Relaxed structures from a DFT study of interstitial H in a stack of amorphous Ta2O5 between TiN(001) electrodes

They can include metastable forms and reference structures, such as a clean host or a free molecule. Learned potentials proposed many of the starting structures, and made any amorphous part.

A periodic cell (HN65O100Ta40Ti65), relaxed in r2SCAN:
271
Lattice="10.79 0 0 0 10.79 0 -0.1678 -0.109 26.7477" pbc="T T T"
Ti 10.098 0.859 0.04
N 1.409 1.347 0.015
N 3.064 3.814 0.021
Ti 5.125 4.254 0.032
N 0.578 5.48 0.041
Ti 2.709 5.839 0.016
Ti 8.464 9.276 0.042
N 10.503 9.64 0.001
Ti 5.97 0.06 0.08
N 8.04 0.49 0.068
Ti 7.637 2.571 0.074
N 7.203 4.663 0.062
N 4.715 6.301 0.077
Ti 6.698 6.656 0.072
Ti 0.149 7.556 0.06
Ti 4.259 8.412 0.088
Ti 1.788 10.121 0.083
N 3.874 10.47 0.125
Ti 9.691 3.021 2.03
Ti 8.874 7.117 2.029
N 10.11 0.922 2.112
Ti 1.404 1.342 2.148
N 3.472 1.752 2.108
Ti 5.557 2.143 2.097
N 7.618 2.574 2.134
N 0.986 3.415 2.08
Ti 3.052 3.818 2.148
N 5.135 4.231 2.114
Ti 7.213 4.647 2.14
N 9.284 5.072 2.108
Ti 0.57 5.486 2.109
N 2.641 5.892 2.11
N 6.785 6.731 2.093
N 0.156 7.561 2.123
Ti 2.23 7.971 2.097
Ti 6.349 8.821 2.052
N 8.449 9.21 2.087
Ti 10.517 9.635 2.118
N 1.801 10.056 2.135
N 5.962 0.089 2.161
Ti 8.04 0.502 2.167
Ti 4.706 6.305 2.151
N 4.292 8.391 2.163
Ti 3.876 10.48 2.171
Ti 10.111 0.913 4.24
N 1.395 1.338 4.23
N 5.547 2.162 4.241
Ti 7.627 2.585 4.217
N 9.699 3.001 4.199
Ti 0.968 3.405 4.222
N 3.05 3.822 4.22
Ti 5.127 4.235 4.235
N 7.211 4.657 4.209
N 0.564 5.49 4.25
Ti 2.642 5.9 4.241
N 4.713 6.317 4.238
Ti 6.785 6.739 4.216
N 8.866 7.145 4.198
Ti 0.142 7.576 4.202
N 2.22 7.975 4.228
Ti 8.451 9.208 4.208
Ti 1.796 10.049 4.221
Ti 5.967 0.088 4.28
N 8.037 0.503 4.252
Ti 3.479 1.754 4.263
Ti 9.288 5.08 4.262
Ti 4.308 8.392 4.283
N 6.38 8.806 4.262
N 10.519 9.633 4.269
N 3.885 10.466 4.284
Ti 8.045 0.495 6.335
Ti 1.391 1.342 6.311
N 7.634 2.589 6.345
Ti 9.696 3.006 6.346
Ti 3.021 3.825 6.294
N 5.123 4.249 6.31
Ti 7.224 4.679 6.274
N 9.276 5.079 6.335
Ti 4.713 6.354 6.336
Ti 8.851 7.15 6.348
N 0.146 7.56 6.343
Ti 2.229 7.969 6.343
N 1.806 10.048 6.337
N 5.979 0.084 6.388
N 10.112 0.92 6.375
N 3.47 1.756 6.354
Ti 5.573 2.141 6.396
N 0.966 3.413 6.355
Ti 0.546 5.492 6.392
N 2.638 5.902 6.354
N 6.785 6.744 6.362
N 4.3 8.392 6.411
Ti 6.381 8.82 6.395
N 8.447 9.215 6.391
Ti 10.513 9.611 6.443
Ti 3.9 10.457 6.395
Ti 5.113 4.311 8.329
N 7.207 4.657 8.323
N 1.399 1.353 8.417
Ti 3.372 1.868 8.402
Ti 7.704 2.678 8.42
N 3.02 3.832 8.374
Ti 9.234 5.076 8.389
Ti 2.673 5.858 8.411
N 8.853 7.134 8.435
N 2.225 7.95 8.437
Ti 1.755 10.05 8.417
Ti 6.144 0.183 8.458
N 8.073 0.543 8.475
Ti 10.089 0.982 8.473
N 5.563 2.212 8.472
N 9.711 3.006 8.459
Ti 0.952 3.345 8.454
N 4.691 6.31 8.464
Ti 6.784 6.619 8.485
Ti 0.185 7.546 8.474
Ti 4.203 8.274 8.489
N 10.52 9.651 8.484
N 3.883 10.483 8.529
N 0.564 5.45 8.577
N 6.392 8.82 8.624
Ti 8.518 9.16 8.554
H 6.287 8.777 9.648
O 3.619 1.722 10.439
O 4.843 4.093 10.362
O 6.7 6.209 10.448
O 5.846 0.309 10.506
Ta 5.702 2.274 10.54
O 9.338 5.105 10.522
O 1.809 10.02 10.5
Ta 3.663 10.558 10.524
O 0.245 7.503 10.597
Ta 10.639 9.481 10.555
O 10.388 0.797 10.664
O 7.37 3.221 10.672
O 0.86 3.428 10.659
Ta 0.507 5.569 10.681
O 2.517 5.657 10.728
O 4.3 8.705 10.679
O 8.646 9.213 10.695
Ta 7.717 5.213 11.575
Ta 4.066 5.088 11.744
Ta 0.425 2.025 11.9
O 5.426 2.049 12.443
O 4.527 6.752 12.366
O 8.226 6.977 12.351
O 4.282 10.57 12.522
O 6.025 4.646 12.611
O 0.169 5.299 12.604
O 10.321 9.328 12.577
O 1.473 0.663 12.653
Ta 8.322 8.804 12.682
Ta 4.295 8.582 12.777
O 6.349 9.186 12.765
O 9.73 2.51 12.943
O 2.422 8.798 12.963
O 8.013 0.155 13.136
O 3.38 4.073 13.087
Ta 6.059 0.472 13.239
O 8.363 4.568 13.538
O 1.22 3.144 13.605
Ta 1.085 9.914 13.873
Ta 10.388 4.244 14.069
O 7.093 2.22 14.256
Ta 6.592 4.182 14.432
O 8.677 8.529 14.542
O 10.371 0.254 14.562
O 4.461 8.198 14.622
Ta 8.798 1.224 14.696
Ta 2.7 3.82 14.916
O 6.104 6.014 14.89
O 0.513 8.404 14.941
O 5.517 0.063 14.954
O 9.963 5.93 15.054
O 4.905 3.611 15.268
O 3.348 5.617 15.341
O 2.109 10.521 15.333
O 9.494 2.924 15.502
O 0.936 4.255 15.67
Ta 9.847 7.593 15.765
O 2.879 2.192 15.854
Ta 4.688 6.836 15.922
O 7.886 0.272 15.985
O 7.164 4.155 16.42
Ta 6.071 10.593 16.826
Ta 2.161 0.775 16.943
O 0.504 1.594 16.947
O 8.119 7.364 16.853
O 5.445 8.729 16.975
O 5.785 1.701 17.206
Ta 10.364 3.347 17.32
Ta 5.52 3.509 17.332
O 3.336 7.348 17.29
O 5.663 5.852 17.436
O 9.274 4.95 17.534
O -0.045 7.757 17.534
O 4.089 10.696 17.465
Ta 7.613 5.857 17.715
O 3.684 3.846 17.765
O 1.875 9.746 17.893
Ta 3.675 8.888 18.23
O 1.004 4.044 18.278
O 10.072 10.225 18.44
O 7.221 10.443 18.358
O 9.508 2.633 18.794
O 2.329 1.562 18.854
Ta 0.45 8.778 19.038
O 6.096 3.689 19.112
Ta 2.568 3.736 19.294
O 7.794 6.389 19.525
O 2.428 8.176 19.729
O 4.966 8.907 19.652
Ta 8.593 10.33 19.661
O 2.74 5.408 19.992
O 9.421 8.556 19.996
O 0.364 7.072 20.275
O 6.026 1.05 20.387
O 1.035 10.361 20.363
O 3.84 2.81 20.502
O 9.74 4.817 20.531
Ta 2.126 0.959 20.72
O 9.225 0.958 20.72
Ta 9.295 6.623 20.71
Ta 9.419 2.901 20.779
O 1.215 2.95 20.801
O 7.366 9.569 20.932
Ta 5.72 2.881 20.962
Ta 5.538 10.076 21.005
O 3.662 0.028 21.114
O 7.675 3.153 21.128
Ta 2.176 6.848 21.243
O 5.6 4.522 22.073
O 3.823 6.508 22.116
O 1.115 5.424 22.228
O 8.884 6.819 22.488
O 1.508 1.325 22.614
O 9.991 2.987 22.639
O 5.508 1.97 22.686
O 1.847 8.061 22.678
O 5.456 9.238 22.677
O 10.345 9.818 22.741
Ta 1.354 3.648 22.789
O 3.117 3.911 23.035
Ta 4.639 5.354 23.438
Ta 0.466 0.116 23.718
O 5.855 6.69 24.198
Ta 5.387 1.916 24.549
Ta 9.029 6.95 24.488
O 7.877 8.539 24.469
Ta 5.901 8.771 24.493
Ta 9.334 3.023 24.625
O 0.677 3.418 24.605
O 9.02 4.998 24.58
O 2.843 6.041 24.644
Ta 2.117 7.809 24.576
O 9.928 1.052 24.703
O 7.496 2.478 24.685
O 5.106 3.95 24.749
O 0.058 7.394 24.666
O 5.859 -0.03 24.767
O 3.576 1.595 24.783
O 3.965 8.462 24.756
O 1.611 9.814 24.764
N 8.684 7.042 26.607
N 6.17 8.661 26.643
Ti 3.257 1.614 26.686
N 5.399 2.032 26.733
N 9.54 2.897 26.664
Ti 0.903 3.345 26.708
Ti 9.097 4.973 26.727
N 2.049 7.859 26.71

A periodic cell (HN65O100Ta40Ti65), relaxed in r2SCAN:
271
Lattice="10.79 0 0 0 10.79 0 -0.1678 -0.109 26.7477" pbc="T T T"
Ti 10.096 0.86 0.038
N 1.407 1.348 0.014
N 3.065 3.813 0.021
Ti 5.125 4.254 0.031
N 0.578 5.482 0.039
Ti 2.709 5.838 0.017
Ti 8.464 9.277 0.036
N 10.502 9.641 0
Ti 5.967 0.061 0.081
N 8.041 0.492 0.067
Ti 7.637 2.576 0.074
N 7.202 4.662 0.06
N 4.715 6.301 0.074
Ti 6.699 6.654 0.074
Ti 0.148 7.557 0.062
Ti 4.261 8.413 0.083
Ti 1.788 10.128 0.082
N 3.872 10.472 0.121
Ti 9.692 3.021 2.028
Ti 8.876 7.117 2.026
Ti 6.349 8.822 2.046
N 10.11 0.924 2.113
Ti 1.403 1.344 2.149
N 3.47 1.754 2.109
Ti 5.554 2.146 2.099
N 7.618 2.573 2.135
N 0.986 3.416 2.083
Ti 3.051 3.82 2.147
N 5.134 4.232 2.113
Ti 7.214 4.642 2.141
N 9.285 5.07 2.108
Ti 0.57 5.486 2.108
N 2.639 5.891 2.108
Ti 4.704 6.301 2.147
N 6.785 6.73 2.087
N 0.155 7.561 2.121
Ti 2.229 7.972 2.095
N 8.449 9.212 2.084
Ti 10.516 9.637 2.117
N 1.8 10.056 2.133
N 5.962 0.09 2.157
Ti 8.04 0.507 2.164
N 4.292 8.392 2.155
Ti 3.873 10.484 2.164
Ti 10.109 0.917 4.245
N 1.391 1.337 4.232
N 5.548 2.16 4.243
Ti 7.63 2.581 4.216
N 9.696 3 4.202
Ti 0.965 3.407 4.221
N 3.05 3.825 4.22
Ti 5.128 4.237 4.235
N 7.211 4.658 4.214
Ti 2.637 5.902 4.234
N 4.714 6.318 4.228
Ti 6.789 6.745 4.196
N 8.867 7.145 4.197
Ti 0.135 7.571 4.193
N 2.219 7.976 4.227
N 6.382 8.805 4.226
Ti 8.448 9.21 4.21
Ti 1.794 10.049 4.217
Ti 5.968 0.085 4.264
N 8.036 0.502 4.252
Ti 3.475 1.756 4.266
Ti 9.289 5.074 4.265
N 0.562 5.492 4.253
Ti 4.317 8.393 4.272
N 10.518 9.632 4.269
N 3.883 10.468 4.277
Ti 8.04 0.496 6.343
Ti 1.383 1.329 6.314
N 3.464 1.761 6.346
Ti 3.029 3.823 6.3
N 5.124 4.248 6.313
Ti 7.218 4.668 6.284
N 9.275 5.078 6.34
N 2.64 5.905 6.35
Ti 4.718 6.336 6.319
Ti 8.856 7.15 6.348
N 0.146 7.561 6.347
Ti 2.217 7.976 6.348
N 1.806 10.049 6.336
N 5.971 0.081 6.384
N 10.108 0.919 6.38
Ti 5.575 2.154 6.4
N 7.632 2.583 6.351
Ti 9.681 3.004 6.355
N 0.963 3.414 6.358
Ti 0.55 5.507 6.408
N 6.791 6.742 6.352
N 4.303 8.393 6.367
Ti 6.393 8.82 6.373
N 8.452 9.215 6.383
Ti 3.884 10.469 6.391
Ti 10.528 9.608 6.451
Ti 5.127 4.336 8.33
N 7.203 4.658 8.32
N 1.392 1.349 8.418
Ti 3.361 1.868 8.378
Ti 7.699 2.645 8.43
N 3.026 3.845 8.375
Ti 9.217 5.072 8.395
Ti 2.673 5.873 8.403
N 4.701 6.319 8.441
N 8.852 7.134 8.438
N 2.239 7.964 8.424
Ti 4.345 8.304 8.399
Ti 1.788 10.045 8.429
Ti 6.112 0.061 8.466
N 8.055 0.526 8.486
Ti 10.091 0.982 8.473
N 5.559 2.2 8.483
N 9.7 3.004 8.47
Ti 0.952 3.348 8.452
Ti 6.771 6.722 8.502
Ti 0.171 7.54 8.483
N 6.38 8.79 8.511
Ti 8.396 9.155 8.543
N 10.497 9.635 8.496
N 3.898 10.489 8.536
N 0.567 5.458 8.57
O 4.827 4.086 10.371
O 5.779 0.292 10.511
O 3.548 1.745 10.46
Ta 5.699 2.296 10.529
O 9.342 5.117 10.531
O 6.66 6.182 10.458
O 1.823 10.008 10.521
Ta 3.659 10.647 10.523
O 0.26 7.513 10.598
H 3.268 8.039 10.62
Ta 10.659 9.491 10.55
O 10.406 0.801 10.667
O 7.371 3.202 10.68
O 0.879 3.446 10.665
Ta 0.525 5.569 10.665
O 2.556 5.732 10.744
O 4.094 8.551 10.682
O 8.663 9.219 10.7
Ta 7.724 5.225 11.572
Ta 4.098 5.12 11.764
Ta 0.438 2.034 11.899
O 8.222 6.978 12.343
O 5.395 2.035 12.435
O 4.521 6.783 12.469
O 4.283 10.525 12.508
O 6.021 4.653 12.618
O 0.177 5.296 12.604
O 10.322 9.33 12.579
O 1.478 0.663 12.659
Ta 8.322 8.81 12.663
O 6.333 9.166 12.785
O 9.736 2.514 12.935
Ta 4.306 8.583 12.96
O 2.427 8.785 13.001
O 8.004 0.154 13.12
O 3.375 4.112 13.083
Ta 6.058 0.477 13.234
O 8.36 4.566 13.543
O 1.229 3.135 13.603
Ta 1.07 9.919 13.875
Ta 10.385 4.252 14.058
O 7.082 2.217 14.241
Ta 6.587 4.188 14.44
O 8.677 8.527 14.53
O 10.362 0.257 14.56
Ta 8.791 1.231 14.688
O 4.41 8.236 14.766
O 5.511 0.048 14.946
Ta 2.686 3.801 14.913
O 6.083 6.02 14.903
O 0.51 8.406 14.946
O 9.962 5.93 15.054
O 4.904 3.606 15.263
O 2.1 10.52 15.337
O 3.336 5.6 15.378
O 9.488 2.917 15.502
O 0.934 4.249 15.665
O 2.879 2.183 15.85
Ta 9.84 7.595 15.76
O 7.881 0.268 15.97
Ta 4.672 6.78 15.994
O 7.161 4.155 16.42
O 8.112 7.353 16.849
Ta 6.074 10.579 16.828
O 0.504 1.586 16.946
Ta 2.162 0.765 16.95
O 5.46 8.724 17.03
O 5.787 1.688 17.201
Ta 10.368 3.333 17.318
Ta 5.523 3.491 17.341
O 3.338 7.332 17.347
O 9.281 4.947 17.535
O 5.659 5.832 17.462
O -0.054 7.763 17.532
O 4.091 10.691 17.462
Ta 7.628 5.845 17.721
O 3.691 3.831 17.772
O 1.878 9.744 17.899
O 1.009 4.035 18.267
Ta 3.682 8.893 18.256
O 10.073 10.228 18.444
O 7.23 10.455 18.355
O 9.51 2.632 18.794
O 2.33 1.558 18.856
Ta 0.448 8.778 19.041
O 6.111 3.679 19.11
Ta 2.567 3.74 19.301
O 7.798 6.387 19.525
O 2.424 8.188 19.745
O 4.961 8.912 19.68
Ta 8.594 10.336 19.666
O 2.735 5.416 19.982
O 9.419 8.558 19.999
O 0.364 7.073 20.273
O 6.034 1.057 20.388
O 1.03 10.363 20.366
O 3.847 2.822 20.5
O 9.743 4.82 20.527
Ta 2.119 0.961 20.723
O 9.225 0.963 20.723
Ta 9.298 6.626 20.713
Ta 9.42 2.906 20.784
O 1.219 2.953 20.799
O 7.365 9.573 20.931
Ta 5.723 2.884 20.974
Ta 5.54 10.09 21.023
O 3.66 0.039 21.116
O 7.678 3.162 21.134
Ta 2.175 6.85 21.252
O 5.602 4.526 22.078
O 3.823 6.506 22.114
O 1.115 5.424 22.229
O 8.887 6.821 22.489
O 1.503 1.33 22.616
O 9.993 2.991 22.638
O 5.51 1.967 22.687
O 1.842 8.063 22.681
O 5.458 9.248 22.686
O 10.344 9.82 22.742
Ta 1.356 3.647 22.795
O 3.119 3.91 23.035
Ta 4.639 5.358 23.445
Ta 0.466 0.117 23.721
O 5.857 6.692 24.199
Ta 9.03 6.952 24.491
O 7.881 8.542 24.468
Ta 5.905 8.772 24.503
Ta 5.388 1.915 24.556
Ta 9.334 3.025 24.628
O 0.679 3.42 24.606
O 9.02 5 24.579
O 2.845 6.04 24.642
Ta 2.119 7.81 24.581
O 9.926 1.054 24.702
O 7.497 2.48 24.685
O 5.106 3.952 24.749
O 0.059 7.394 24.667
O 5.861 -0.028 24.769
O 3.575 1.596 24.78
O 3.965 8.461 24.751
O 1.612 9.814 24.764
N 8.684 7.042 26.607
N 6.171 8.663 26.641
Ti 3.256 1.62 26.684
N 5.398 2.034 26.732
N 9.539 2.897 26.668
Ti 0.9 3.343 26.715
Ti 9.099 4.973 26.724
N 2.047 7.86 26.708

A periodic cell (HN65O100Ta40Ti65), relaxed in r2SCAN:
271
Lattice="10.79 0 0 0 10.79 0 -0.1678 -0.109 26.7477" pbc="T T T"
Ti 10.097 0.858 0.038
N 1.406 1.347 0.014
N 3.064 3.815 0.021
Ti 5.122 4.254 0.03
N 0.579 5.481 0.041
Ti 2.707 5.836 0.015
Ti 8.463 9.275 0.035
N 10.502 9.64 -0.003
Ti 5.969 0.061 0.079
N 8.039 0.491 0.064
Ti 7.635 2.576 0.072
N 7.201 4.663 0.059
N 4.714 6.299 0.076
Ti 6.698 6.653 0.072
Ti 0.146 7.558 0.061
Ti 4.259 8.413 0.094
Ti 1.786 10.125 0.079
N 3.871 10.472 0.118
Ti 9.693 3.021 2.029
Ti 8.874 7.116 2.023
N 10.109 0.924 2.113
Ti 1.401 1.341 2.146
N 3.468 1.753 2.108
Ti 5.554 2.145 2.099
N 7.618 2.574 2.133
N 0.984 3.415 2.086
N 5.133 4.231 2.112
Ti 7.213 4.642 2.139
N 9.284 5.07 2.108
Ti 0.568 5.484 2.107
N 2.638 5.891 2.109
Ti 4.703 6.3 2.149
N 6.784 6.73 2.086
N 0.154 7.56 2.121
Ti 2.226 7.972 2.097
Ti 6.348 8.822 2.05
N 8.448 9.212 2.081
Ti 10.517 9.637 2.115
N 1.8 10.056 2.137
N 5.96 0.09 2.154
Ti 8.042 0.508 2.158
Ti 3.048 3.817 2.151
N 4.289 8.39 2.156
Ti 3.868 10.484 2.163
N 8.034 0.501 4.247
Ti 10.114 0.919 4.242
N 1.393 1.338 4.235
N 5.545 2.16 4.242
Ti 7.628 2.579 4.215
N 9.697 3 4.2
Ti 0.966 3.406 4.229
N 3.049 3.823 4.225
Ti 5.125 4.237 4.236
N 7.209 4.658 4.212
Ti 2.636 5.901 4.244
N 4.711 6.319 4.233
Ti 6.785 6.745 4.196
N 8.866 7.144 4.193
Ti 0.136 7.57 4.192
N 2.218 7.974 4.231
N 6.376 8.804 4.227
Ti 8.45 9.212 4.205
Ti 1.795 10.046 4.233
Ti 5.963 0.082 4.259
Ti 3.472 1.753 4.261
Ti 9.288 5.072 4.264
N 0.562 5.49 4.253
Ti 4.309 8.392 4.25
N 10.517 9.631 4.264
N 3.883 10.466 4.275
Ti 8.039 0.5 6.34
Ti 1.39 1.323 6.327
N 7.631 2.584 6.346
Ti 3.028 3.825 6.302
N 5.121 4.25 6.311
Ti 7.213 4.668 6.282
N 9.274 5.076 6.339
Ti 4.71 6.346 6.327
N 6.787 6.741 6.35
Ti 8.855 7.143 6.342
N 0.143 7.56 6.346
N 1.804 10.045 6.334
N 5.979 0.084 6.363
N 10.11 0.918 6.376
N 3.465 1.759 6.357
Ti 5.571 2.155 6.398
Ti 9.682 3.004 6.353
N 0.964 3.412 6.361
Ti 0.551 5.507 6.41
N 2.636 5.905 6.357
Ti 2.212 7.976 6.359
N 4.302 8.391 6.392
Ti 6.396 8.818 6.373
N 8.443 9.213 6.362
Ti 10.509 9.603 6.446
Ti 3.897 10.461 6.405
Ti 5.13 4.339 8.326
N 7.202 4.659 8.315
Ti 6.095 0.053 8.437
N 1.397 1.337 8.443
Ti 3.357 1.873 8.406
Ti 7.708 2.643 8.417
N 3.024 3.842 8.379
Ti 9.213 5.07 8.391
Ti 2.668 5.884 8.413
N 8.845 7.135 8.431
N 2.228 7.966 8.429
Ti 1.803 10.037 8.396
N 8.055 0.527 8.47
Ti 10.095 0.976 8.464
N 5.567 2.204 8.485
N 9.702 3.002 8.469
Ti 0.949 3.341 8.459
N 4.698 6.316 8.46
Ti 6.771 6.729 8.499
Ti 0.142 7.541 8.48
Ti 4.331 8.293 8.49
N 6.37 8.789 8.49
Ti 8.402 9.168 8.496
N 10.504 9.64 8.492
N 3.909 10.488 8.497
N 0.561 5.461 8.575
O 4.846 4.109 10.366
O 6.698 6.199 10.448
O 5.837 0.308 10.511
O 3.588 1.73 10.456
Ta 5.715 2.332 10.531
O 9.338 5.123 10.533
Ta 3.87 10.604 10.501
O 0.223 7.533 10.596
Ta 10.464 9.496 10.557
O 1.839 9.817 10.551
O 10.432 0.758 10.675
O 7.389 3.222 10.676
O 0.858 3.438 10.667
Ta 0.506 5.581 10.669
O 2.523 5.695 10.748
O 4.218 8.676 10.724
O 8.568 9.205 10.716
H 2.11 8.901 10.756
Ta 7.717 5.226 11.58
Ta 4.069 5.116 11.755
Ta 0.453 2.038 11.923
O 5.436 2.04 12.428
O 4.553 6.754 12.421
O 8.208 6.972 12.384
O 1.471 0.63 12.643
O 6.03 4.638 12.614
O 0.174 5.298 12.61
O 10.268 9.323 12.591
O 4.283 10.573 12.557
Ta 8.284 8.793 12.748
Ta 4.272 8.59 12.811
O 6.326 9.193 12.819
O 9.732 2.507 12.93
O 2.39 8.771 12.969
O 3.377 4.094 13.088
O 8.004 0.153 13.155
Ta 6.055 0.486 13.278
O 1.226 3.118 13.593
O 8.366 4.56 13.558
Ta 1.064 9.917 13.885
Ta 10.387 4.247 14.061
O 7.083 2.215 14.267
Ta 6.591 4.194 14.441
O 10.365 0.258 14.567
O 8.644 8.521 14.59
Ta 8.789 1.229 14.712
O 4.422 8.206 14.656
Ta 2.707 3.811 14.917
O 6.093 6.017 14.893
O 0.479 8.405 14.948
O 5.497 0.08 14.988
O 9.963 5.921 15.07
O 4.903 3.605 15.27
O 2.102 10.509 15.334
O 3.344 5.608 15.356
O 9.493 2.92 15.506
O 0.942 4.243 15.656
O 2.881 2.178 15.85
Ta 9.843 7.575 15.799
Ta 4.674 6.831 15.94
O 7.882 0.276 16
O 7.16 4.154 16.426
Ta 6.064 10.588 16.848
Ta 2.159 0.771 16.949
O 0.503 1.589 16.945
O 8.112 7.351 16.88
O 5.441 8.724 16.992
O 5.783 1.697 17.231
Ta 10.362 3.344 17.322
Ta 5.517 3.505 17.339
O 3.33 7.339 17.31
O 5.656 5.85 17.442
O 9.268 4.942 17.546
O -0.041 7.74 17.549
O 4.085 10.693 17.481
Ta 7.604 5.843 17.74
O 3.68 3.839 17.764
O 1.871 9.74 17.896
Ta 3.671 8.884 18.245
O 1.005 4.045 18.269
O 10.07 10.217 18.444
O 7.223 10.436 18.372
O 9.516 2.624 18.797
O 2.325 1.559 18.853
O 6.104 3.705 19.112
Ta 0.451 8.778 19.052
Ta 2.565 3.741 19.297
O 7.786 6.381 19.546
O 2.427 8.181 19.739
O 4.966 8.908 19.662
Ta 8.595 10.328 19.673
O 2.739 5.414 19.984
O 9.418 8.552 20.004
O 0.366 7.075 20.284
O 6.028 1.055 20.384
O 1.032 10.36 20.366
O 3.845 2.818 20.494
O 9.747 4.816 20.53
Ta 2.122 0.961 20.72
O 9.23 0.958 20.726
Ta 9.296 6.62 20.718
Ta 9.423 2.901 20.783
O 1.219 2.952 20.799
O 7.367 9.576 20.947
Ta 5.723 2.886 20.966
Ta 5.538 10.084 21.01
O 3.661 0.036 21.112
O 7.679 3.155 21.126
Ta 2.177 6.845 21.253
O 5.605 4.526 22.075
O 3.825 6.506 22.115
O 1.118 5.422 22.23
O 8.885 6.817 22.492
O 1.506 1.328 22.614
O 9.993 2.988 22.639
O 5.509 1.973 22.684
O 1.848 8.063 22.681
O 5.446 9.242 22.677
O 10.347 9.819 22.743
Ta 1.358 3.644 22.794
O 3.121 3.909 23.033
Ta 4.642 5.355 23.442
Ta 0.467 0.118 23.721
O 5.856 6.691 24.198
Ta 9.03 6.95 24.494
O 7.876 8.541 24.466
Ta 5.902 8.772 24.491
Ta 5.383 1.914 24.551
Ta 9.333 3.024 24.626
O 0.681 3.418 24.605
O 9.022 4.999 24.579
O 2.844 6.04 24.642
Ta 2.118 7.809 24.579
O 9.927 1.054 24.702
O 7.497 2.481 24.683
O 5.106 3.951 24.749
O 0.061 7.394 24.668
O 5.858 -0.03 24.763
O 3.573 1.596 24.779
O 3.966 8.459 24.761
O 1.615 9.814 24.762
N 8.682 7.043 26.607
N 6.167 8.662 26.634
Ti 3.257 1.615 26.689
N 5.398 2.033 26.729
N 9.538 2.896 26.666
Ti 0.901 3.343 26.713
Ti 9.099 4.973 26.724
N 2.048 7.859 26.708
